Relaxed structures from a DFT study of Te on As's site at the As core of the 90° Shockley partial in GaAs (F-43m)

They can include metastable forms and reference structures, such as a clean host or a free molecule. Learned potentials proposed many of the starting structures, and made any amorphous part.

The defect in the dipole's cell (As287Ga288Te, charge -3), relaxed in r2SCAN:
576
Lattice="19.6274 -19.6999 0.0151 21.968 19.6999 -0.0305 0 0 16.0337" pbc="T T T"
As 20.427 -16.83 0.022
Ga 22.715 -15.997 0.018
As 15.655 -13.56 0.018
As 22.618 -13.54 0.012
Ga 17.975 -12.729 0.017
As 10.973 -10.29 0.018
As 17.956 -10.266 0.012
Ga 20.276 -9.443 0.008
As 20.315 -6.986 0.007
Ga 15.695 -6.153 0.002
Ga 22.633 -6.155 0.002
Ga 29.493 -6.192 0.001
Ga 8.599 -6.123 0.018
As 29.554 -3.763 -0.002
As 8.51 -3.663 0.021
As 15.825 -3.695 -0.003
As 22.747 -3.701 0.003
Ga 3.822 -2.866 0.019
Ga 18.185 -2.878 0.001
Ga 25.067 -2.863 -0.006
As 18.52 -0.433 0.001
As 25.334 -0.414 -0.006
As 38.244 -0.444 0.028
Ga 1.14 0.413 0.035
As 28.101 2.848 -0.002
As 35.402 2.772 0.021
As 21.131 2.862 -0.003
As 14.355 3.002 -0.009
Ga 30.52 3.601 0.033
Ga 16.638 3.75 -0.002
Ga 23.465 3.696 -0.002
Ga 37.704 3.676 -0.002
As 30.569 6.094 0.015
As 16.709 6.184 -0.002
As 23.579 6.155 -0.004
Ga 32.92 6.902 -0.004
Ga 19.005 6.987 -0.007
Ga 25.911 6.972 0.001
As 19.027 9.432 -0.005
As 25.946 9.436 -0.004
Ga 14.431 10.224 0.007
Ga 21.324 10.261 -0.009
Ga 28.273 10.257 0.004
As 14.404 12.654 0.03
As 21.289 12.713 -0.011
As 28.25 12.723 -0.007
Ga 16.691 13.469 0.016
Ga 23.589 13.541 -0.012
As 23.49 15.995 -0.016
Ga 18.861 16.797 0.001
As 36.248 -3.8 0.066
Ga 31.83 -2.907 0.069
As 3.478 -0.414 0.086
Ga 7.918 0.401 0.06
As 32.246 -0.54 0.158
Ga 35.924 0.34 0.24
Ga 13.882 0.621 0.272
Ga 11.64 0.615 1.309
Ga 12.177 -6.061 1.944
As 12.24 -3.576 1.854
As 10.964 2.937 1.897
Ga 8.703 7.028 1.944
As 16.969 -16.835 2.024
Ga 19.266 -15.996 2.025
As 19.161 -13.541 2.018
As 26.046 -13.498 1.99
Ga 14.449 -12.77 2.025
Ga 21.465 -12.719 2.013
As 14.457 -10.28 2.013
As 21.433 -10.263 2.009
As 28.31 -10.242 1.983
Ga 30.622 -9.476 1.991
Ga 9.816 -9.409 2.024
Ga 16.789 -9.446 2.019
Ga 23.735 -9.43 2.007
As 30.617 -7.054 1.989
As 16.833 -6.975 2.022
As 23.765 -6.981 2.005
As 9.83 -6.91 2.015
Ga 19.17 -6.16 2.015
Ga 26.072 -6.163 1.995
As 5.036 -3.669 2.031
As 19.294 -3.701 2.022
As 26.162 -3.714 1.994
Ga 21.632 -2.866 2.01
Ga 28.468 -2.902 1.985
Ga 14.681 -2.816 1.981
As 28.712 -0.454 1.955
As 21.907 -0.415 2.02
Ga 17.49 0.403 2.032
Ga 24.242 0.427 1.999
Ga 39.348 0.414 2.013
As 31.688 2.719 2.046
As 4.238 2.874 2.007
As 17.709 2.861 2.002
As 24.603 2.872 2.007
Ga 34.132 3.51 2.026
Ga 20.013 3.691 2.005
Ga 26.98 3.676 2.016
Ga 6.49 3.761 1.965
Ga 13.207 3.826 1.968
As 34.09 6.035 2.002
As 20.126 6.147 1.998
As 27.072 6.147 2.008
As 13.267 6.244 1.995
Ga 29.428 6.936 2.029
Ga 15.573 6.989 2.001
Ga 22.435 6.981 2
As 15.583 9.421 2.005
As 22.475 9.44 1.997
As 29.457 9.428 2.009
Ga 17.877 10.232 2.004
Ga 24.789 10.271 1.999
As 17.849 12.67 2.01
As 24.767 12.732 1.996
Ga 20.128 13.52 1.997
Ga 27.084 13.57 2
As 20.033 15.968 1.996
Ga 22.306 16.811 1.991
As 22.026 19.269 2.004
Ga 32.896 -6.215 2.054
As 32.874 -3.791 2.096
Ga 35.12 -2.86 2.05
Ga 7.354 -2.792 2.067
As 34.642 -0.483 2.096
As 15.201 -0.405 2.06
Ga 31.087 0.266 2.133
Ga 4.668 0.427 2.075
As 7.05 -0.336 2.207
As 11.751 -0.363 3.634
Ga 11.192 -2.754 3.914
Ga 35.957 0.361 3.905
Ga 9.854 3.812 3.927
As 9.845 6.244 3.94
As 20.436 -16.826 4.031
Ga 22.725 -15.995 4.029
As 15.68 -13.547 4.023
As 22.616 -13.543 4.019
Ga 17.993 -12.721 4.022
Ga 24.906 -12.715 4.009
As 10.977 -10.276 4.025
As 17.969 -10.261 4.018
As 24.866 -10.269 4.007
Ga 27.163 -9.461 3.993
Ga 13.298 -9.401 4.007
Ga 20.286 -9.441 4.014
As 20.326 -6.985 4.013
As 27.164 -7.031 3.998
As 13.32 -6.908 3.986
Ga 29.474 -6.298 3.99
Ga 22.641 -6.152 4.008
Ga 15.675 -6.118 4.024
Ga 8.677 -6.009 4.026
As 29.475 -3.891 3.974
As 36.265 -3.767 4.013
As 15.77 -3.65 4.035
As 22.759 -3.699 4.008
As 8.706 -3.498 4.034
Ga 3.8 -2.875 4.026
Ga 18.152 -2.857 4.024
Ga 25.078 -2.871 3.999
As 3.476 -0.419 4.032
As 25.334 -0.421 4.003
As 38.286 -0.433 4.02
Ga 1.162 0.421 4.023
Ga 14.048 0.395 4.048
Ga 20.826 0.416 4.048
Ga 27.66 0.375 3.954
As 28.14 2.817 4.019
As 35.447 2.812 4.013
As 14.277 2.87 3.956
As 21.136 2.866 4.011
As 7.572 3.003 3.995
Ga 16.574 3.678 3.998
Ga 23.469 3.704 4.008
Ga 37.743 3.691 3.996
As 16.679 6.131 4
As 30.592 6.067 4.042
As 23.587 6.166 4.004
Ga 32.933 6.922 4.001
Ga 12.137 7.033 3.997
Ga 18.981 6.953 4.002
Ga 25.919 6.994 4.003
As 19.017 9.402 4.002
As 12.132 9.457 3.998
As 25.967 9.464 4.001
Ga 14.44 10.224 4.008
Ga 21.313 10.246 4.002
Ga 28.301 10.303 4.002
As 14.424 12.65 4.017
As 21.285 12.7 4
As 28.309 12.787 3.998
Ga 16.7 13.496 4.008
Ga 23.582 13.532 3.999
As 23.477 15.984 3.998
Ga 18.886 16.809 4.002
Ga 31.711 -3.024 4.112
As 18.487 -0.412 4.089
Ga 30.586 3.557 4.058
Ga 8.081 0.616 4.293
As 31.234 -0.623 4.53
Ga 10.317 0.607 5.333
As 28.945 -0.59 5.786
As 34.909 -0.468 5.908
As 10.938 2.933 5.909
As 16.97 -16.83 6.04
Ga 19.27 -15.998 6.039
As 19.162 -13.54 6.031
As 26.043 -13.496 6.028
Ga 14.499 -12.716 6.023
Ga 21.467 -12.72 6.026
As 21.433 -10.263 6.021
As 14.481 -10.243 6.01
As 28.311 -10.247 5.998
Ga 30.615 -9.459 6.019
Ga 9.816 -9.403 6.027
Ga 16.81 -9.431 6.02
Ga 23.736 -9.433 6.011
As 16.852 -6.97 6.014
As 23.764 -6.984 6.013
As 30.612 -7.034 6.018
As 9.828 -6.908 6.03
Ga 32.916 -6.269 6.039
Ga 19.186 -6.156 6.017
Ga 26.073 -6.179 6.006
Ga 12.173 -6.06 6.01
As 5.013 -3.697 6.021
As 19.313 -3.702 6.014
As 26.153 -3.735 6.006
As 12.226 -3.571 6.008
Ga 28.462 -2.979 5.965
Ga 21.652 -2.867 6.015
Ga 35.111 -2.93 5.993
Ga 7.317 -2.813 6.019
As 21.965 -0.42 6.027
Ga 24.287 0.43 6.016
Ga 39.364 0.422 6.013
As 4.232 2.88 6.024
As 17.681 2.859 6.012
As 24.612 2.879 6.009
Ga 13.228 3.724 5.97
Ga 20 3.681 6.008
Ga 26.98 3.69 5.992
Ga 34.249 3.662 6.017
Ga 6.494 3.763 6.025
As 20.118 6.139 6.007
As 34.15 6.136 6.008
As 13.253 6.173 5.987
As 27.072 6.158 6.005
Ga 8.707 7.016 5.963
Ga 15.555 6.962 6.001
Ga 22.429 6.975 6.004
Ga 29.423 6.962 6.014
As 15.578 9.399 6.005
As 22.471 9.432 6.005
As 29.454 9.446 6.007
Ga 17.874 10.22 6.002
Ga 24.785 10.26 6.003
As 17.853 12.661 5.996
As 24.76 12.717 6.001
Ga 20.131 13.521 6.005
Ga 27.073 13.55 5.996
As 20.042 15.972 6.004
Ga 22.316 16.821 6.008
As 22.067 19.284 6.022
As 32.888 -3.846 6.067
Ga 14.634 -2.786 6.062
As 6.769 -0.4 6.099
Ga 4.493 0.418 6.069
Ga 17.301 0.415 6.083
As 31.918 2.794 6.076
As 14.912 -0.334 6.204
Ga 32.629 0.394 6.245
As 10.206 -0.387 7.639
Ga 10.818 -2.777 7.917
Ga 27.893 0.407 7.904
Ga 35.939 0.36 7.916
Ga 9.868 3.781 7.929
As 20.435 -16.826 8.049
Ga 22.721 -15.992 8.042
As 15.672 -13.544 8.035
As 22.623 -13.534 8.032
Ga 17.99 -12.719 8.036
Ga 24.903 -12.67 8.021
As 10.978 -10.262 8.036
As 17.966 -10.255 8.03
As 24.88 -10.228 8.018
Ga 13.31 -9.426 8.018
Ga 20.286 -9.435 8.027
Ga 27.184 -9.42 8.002
As 20.327 -6.977 8.026
As 27.208 -6.977 8.012
As 13.353 -6.95 7.994
Ga 29.517 -6.181 8.022
Ga 8.6 -6.121 8.037
Ga 15.7 -6.145 8.021
Ga 22.647 -6.148 8.021
As 36.255 -3.8 7.983
As 8.51 -3.662 8.04
As 15.828 -3.688 8.016
As 22.772 -3.691 8.021
As 29.57 -3.735 8.01
Ga 3.83 -2.867 8.043
Ga 18.188 -2.873 8.022
Ga 25.1 -2.855 8.01
As 18.521 -0.428 8.022
As 25.485 -0.414 7.956
As 38.259 -0.441 8.003
Ga 20.845 0.415 8.013
As 35.438 2.807 8.024
As 7.627 2.884 8.005
As 21.13 2.866 8.013
As 28.18 2.857 7.97
As 14.351 3.002 8.008
Ga 30.599 3.612 8.031
Ga 23.464 3.702 8.006
Ga 37.744 3.691 8.02
Ga 16.633 3.752 8.015
As 30.594 6.105 8.007
As 9.837 6.215 7.963
As 16.706 6.186 8.011
As 23.577 6.16 8.01
Ga 32.936 6.942 8.01
Ga 12.134 6.999 7.99
Ga 19.002 6.986 8.01
Ga 25.909 6.977 8.008
As 12.13 9.429 8
As 19.028 9.428 8.008
As 25.946 9.439 8.01
Ga 14.439 10.197 8.01
Ga 21.325 10.259 8.009
Ga 28.273 10.264 8.012
As 14.422 12.622 8.022
As 21.295 12.71 8.009
As 28.249 12.728 8.007
Ga 16.701 13.463 7.991
Ga 23.595 13.54 8.009
As 23.499 15.993 8.01
Ga 18.871 16.796 7.999
Ga 31.894 -3.018 8.123
As 3.499 -0.413 8.12
Ga 1.173 0.42 8.078
Ga 7.918 0.401 8.082
Ga 13.877 0.621 8.292
As 32.412 -0.624 8.488
Ga 11.638 0.614 9.328
As 34.708 -0.633 9.757
As 12.24 -3.574 9.873
As 10.963 2.936 9.915
As 19.161 -13.539 10.04
As 26.045 -13.497 10.01
Ga 14.452 -12.767 10.038
Ga 21.467 -12.715 10.034
As 14.459 -10.277 10.031
As 21.439 -10.259 10.029
As 28.305 -10.242 10.005
Ga 30.61 -9.475 10.018
Ga 9.817 -9.404 10.046
Ga 16.791 -9.444 10.036
Ga 23.742 -9.422 10.026
As 16.837 -6.973 10.039
As 23.779 -6.971 10.024
As 30.603 -7.05 10.026
As 9.831 -6.907 10.036
Ga 19.175 -6.157 10.032
Ga 12.177 -6.059 9.965
Ga 26.088 -6.148 10.016
As 19.306 -3.697 10.037
As 26.193 -3.697 10.015
Ga 35.108 -3.045 9.986
Ga 21.648 -2.86 10.023
Ga 28.511 -2.897 10.028
Ga 14.68 -2.815 9.999
As 21.961 -0.412 10.014
As 28.795 -0.447 9.982
Ga 17.488 0.408 10.049
Ga 24.326 0.42 9.974
Ga 39.312 0.415 10.014
As 4.241 2.874 10.03
As 17.707 2.866 10.018
As 24.62 2.872 9.998
Ga 34.111 3.533 10.012
Ga 20.012 3.695 10.02
Ga 26.994 3.67 9.993
Ga 6.491 3.762 9.986
Ga 13.206 3.825 9.985
As 34.089 6.05 10.01
As 27.078 6.144 10.001
As 13.266 6.242 10.013
As 20.124 6.151 10.017
Ga 8.701 7.027 9.964
Ga 15.574 6.985 10.018
Ga 22.435 6.982 10.016
Ga 29.428 6.953 10.017
As 15.583 9.415 10.021
As 22.474 9.44 10.017
As 29.456 9.439 10.012
Ga 17.876 10.229 10.012
Ga 24.789 10.269 10.016
As 17.846 12.668 10.003
As 24.768 12.729 10.017
Ga 20.126 13.517 10.011
Ga 27.085 13.567 10.02
As 20.027 15.967 10.003
Ga 22.301 16.812 10.006
As 21.999 19.27 10.018
As 16.97 -16.833 10.051
Ga 19.271 -15.994 10.051
Ga 32.914 -6.332 10.061
As 32.883 -3.934 10.122
As 5.038 -3.671 10.055
Ga 7.356 -2.793 10.089
As 15.2 -0.403 10.078
Ga 4.676 0.427 10.107
As 31.666 2.777 10.076
As 7.055 -0.336 10.232
Ga 31.091 0.35 10.26
As 11.752 -0.363 11.653
Ga 35.77 0.357 11.829
Ga 11.192 -2.754 11.933
Ga 9.855 3.81 11.945
Ga 22.726 -15.991 12.049
As 15.65 -13.574 12.041
As 22.619 -13.537 12.038
Ga 17.973 -12.738 12.042
Ga 24.91 -12.703 12.028
As 10.977 -10.287 12.046
As 17.96 -10.275 12.035
As 24.878 -10.252 12.027
Ga 13.294 -9.409 12.028
Ga 20.28 -9.447 12.033
Ga 27.175 -9.429 12.014
As 20.327 -6.988 12.029
As 27.193 -6.989 12.022
As 13.32 -6.914 12.004
Ga 29.498 -6.2 12.029
Ga 15.674 -6.121 12.041
Ga 22.643 -6.149 12.025
Ga 8.678 -6.011 12.047
As 29.553 -3.768 12.037
As 36.263 -3.806 12.005
As 15.772 -3.652 12.05
As 22.771 -3.695 12.021
Ga 3.793 -2.877 12.045
Ga 18.154 -2.857 12.036
Ga 25.095 -2.86 12.02
As 3.456 -0.421 12.05
As 25.375 -0.411 12.003
As 38.149 -0.447 11.962
Ga 1.132 0.416 12.042
Ga 20.847 0.413 12.04
Ga 27.708 0.418 11.996
As 35.37 2.789 12.009
As 14.279 2.87 11.973
As 21.143 2.865 12.018
As 28.113 2.859 12.02
As 7.573 3.001 12.013
Ga 16.575 3.682 12.017
Ga 23.479 3.697 12.011
Ga 37.703 3.66 12.014
As 16.679 6.136 12.022
As 30.567 6.121 12.04
As 9.844 6.24 11.958
As 23.592 6.16 12.014
Ga 32.925 6.906 12.028
Ga 12.135 7.028 12.014
Ga 18.98 6.96 12.021
Ga 25.926 6.983 12.011
As 19.011 9.412 12.021
As 12.129 9.451 12.016
As 25.97 9.455 12.014
Ga 14.443 10.198 12.034
Ga 21.31 10.247 12.02
Ga 28.302 10.297 12.018
As 21.276 12.702 12.02
As 28.31 12.782 12.015
Ga 16.698 13.458 12.009
Ga 23.576 13.53 12.017
As 23.467 15.984 12.016
Ga 18.869 16.801 12.002
As 20.437 -16.827 12.052
As 8.707 -3.501 12.054
Ga 31.826 -2.916 12.09
As 32.228 -0.543 12.142
As 18.5 -0.412 12.093
Ga 14.049 0.395 12.065
Ga 30.52 3.643 12.08
As 14.424 12.615 12.054
Ga 8.085 0.615 12.315
Ga 10.318 0.607 13.352
As 10.941 2.932 13.926
As 19.15 -13.55 14.047
As 26.042 -13.497 14.044
Ga 14.439 -12.784 14.044
Ga 21.458 -12.723 14.042
As 14.454 -10.292 14.026
As 21.431 -10.265 14.038
As 28.307 -10.249 14.014
Ga 16.787 -9.459 14.036
Ga 30.607 -9.461 14.031
Ga 9.816 -9.413 14.047
Ga 23.734 -9.427 14.027
As 16.84 -6.991 14.029
As 23.768 -6.976 14.03
As 30.6 -7.04 14.035
As 9.829 -6.915 14.048
Ga 19.175 -6.168 14.031
Ga 26.076 -6.151 14.025
Ga 12.173 -6.064 14.027
As 5.011 -3.702 14.037
As 19.306 -3.711 14.025
As 26.174 -3.704 14.03
As 12.228 -3.573 14.024
Ga 21.645 -2.873 14.024
Ga 28.483 -2.885 14.034
Ga 7.314 -2.814 14.035
As 21.956 -0.425 14.028
As 28.754 -0.446 14.006
Ga 24.275 0.428 14.011
Ga 39.242 0.405 14.009
As 4.234 2.878 14.04
As 17.688 2.859 14.027
As 24.6 2.876 14.024
Ga 13.231 3.723 13.987
Ga 20.008 3.68 14.02
Ga 26.962 3.693 14.026
Ga 6.495 3.763 14.041
As 34.085 6.008 14.028
As 20.121 6.14 14.022
As 13.255 6.171 14.003
As 27.066 6.159 14.025
Ga 8.705 7.015 13.978
Ga 15.555 6.964 14.027
Ga 22.435 6.969 14.019
Ga 29.415 6.966 14.044
As 15.575 9.402 14.04
As 22.471 9.428 14.02
As 29.451 9.447 14.03
Ga 17.868 10.231 14.026
Ga 24.786 10.253 14.019
As 17.835 12.675 14.03
As 24.757 12.712 14.017
Ga 20.116 13.526 14.022
Ga 27.072 13.543 14.013
As 20.016 15.981 14.02
Ga 22.293 16.824 14.019
As 21.985 19.283 14.016
As 16.939 -16.839 14.052
Ga 19.251 -16.009 14.051
Ga 32.897 -6.272 14.063
As 32.861 -3.867 14.09
Ga 35.145 -3.13 14.052
Ga 14.636 -2.787 14.076
Te 34.776 -0.537 14.069
As 6.764 -0.402 14.114
Ga 4.487 0.415 14.08
Ga 17.311 0.414 14.091
As 31.643 2.706 14.068
Ga 34.074 3.469 14.052
As 14.919 -0.335 14.218
Ga 31.134 0.205 14.161
As 10.206 -0.388 15.655
Ga 10.818 -2.778 15.931
Ga 9.87 3.782 15.945
Ga 24.898 -12.675 16.036
As 24.872 -10.235 16.033
Ga 13.3 -9.442 16.032
Ga 27.175 -9.428 16.017
As 13.349 -6.962 16.008
As 27.191 -6.989 16.026
Ga 20.841 0.413 16.022
Ga 27.665 0.409 15.987
As 7.629 2.883 16.02
As 9.839 6.215 15.977
Ga 12.136 6.998 16.003
As 12.132 9.427 16.008
